Relaxed crystal structures

Co8Al16O (R-3m), no spin, relaxed in r2SCAN:
{"group": "R-3m", "cell": {"a": 7.681, "c": 18.502}, "sites": [["Co", "6c", 0, 0, 0.2166], ["Co", "18h", 0.1213, 0.8787, 0.0936], ["Al", "3a", 0, 0, 0], ["Al", "9d", 0.5, 0, 0.5], ["Al", "18h", 0.132, 0.868, 0.6908], ["Al", "18h", 0.1329, 0.8671, 0.4419], ["O", "3b", 0, 0, 0.5]]}

Co8Al16B (R-3m), no spin, relaxed in r2SCAN:
{"group": "R-3m", "cell": {"a": 7.68, "c": 18.783}, "sites": [["Co", "6c", 0, 0, 0.2177], ["Co", "18h", 0.1248, 0.8752, 0.093], ["Al", "3a", 0, 0, 0], ["Al", "9d", 0.5, 0, 0.5], ["Al", "18h", 0.1347, 0.8653, 0.6919], ["Al", "18h", 0.1381, 0.8619, 0.4383], ["B", "3b", 0, 0, 0.5]]}

Co8Al16B (R3m), no spin, relaxed in r2SCAN:
{"group": "R3m", "cell": {"a": 7.732, "c": 18.555}, "sites": [["Co", "3a", 0, 0, 0.214], ["Co", "3a", 0, 0, 0.758], ["Co", "9b", 0.1251, 0.8749, 0.0731], ["Co", "9b", 0.875, 0.125, 0.8833], ["Al", "3a", 0, 0, -0.0189], ["Al", "9b", 0.5021, 0.4979, 0.4769], ["Al", "9b", 0.1332, 0.8668, 0.6692], ["Al", "9b", 0.8504, 0.1496, 0.2837], ["Al", "9b", 0.1336, 0.8664, 0.4173], ["Al", "9b", 0.8664, 0.1336, 0.5349], ["B", "3a", 0, 0, 0.3256]]}

Co8Al16O (F-43m), no spin, relaxed in r2SCAN:
{"group": "F-43m", "cell": {"a": 10.91}, "sites": [["Co", "16e", 0.1007, 0.1007, 0.1007], ["Co", "16e", 0.6539, 0.6539, 0.6539], ["Al", "16e", 0.8716, 0.8716, 0.8716], ["Al", "24f", 0.3021, 0, 0], ["Al", "24g", 0.4494, 0.75, 0.75], ["O", "4a", 0, 0, 0]]}

Co8Al16B (F-43m), no spin, relaxed in r2SCAN:
{"group": "F-43m", "cell": {"a": 10.899}, "sites": [["Co", "16e", 0.1012, 0.1012, 0.1012], ["Co", "16e", 0.6544, 0.6544, 0.6544], ["Al", "16e", 0.8744, 0.8744, 0.8744], ["Al", "24f", 0.3022, 0, 0], ["Al", "24g", 0.4533, 0.75, 0.75], ["B", "4a", 0, 0, 0]]}

CoAl2 (Fd-3m), relaxed in revTPSS:
{"group": "Fd-3m", "origin": 2, "cell": {"a": 10.767}, "sites": [["Co", "32e", 0.2177, 0.2177, 0.2177], ["Al", "16c", 0, 0, 0], ["Al", "48f", 0.4268, 0.125, 0.125]]}
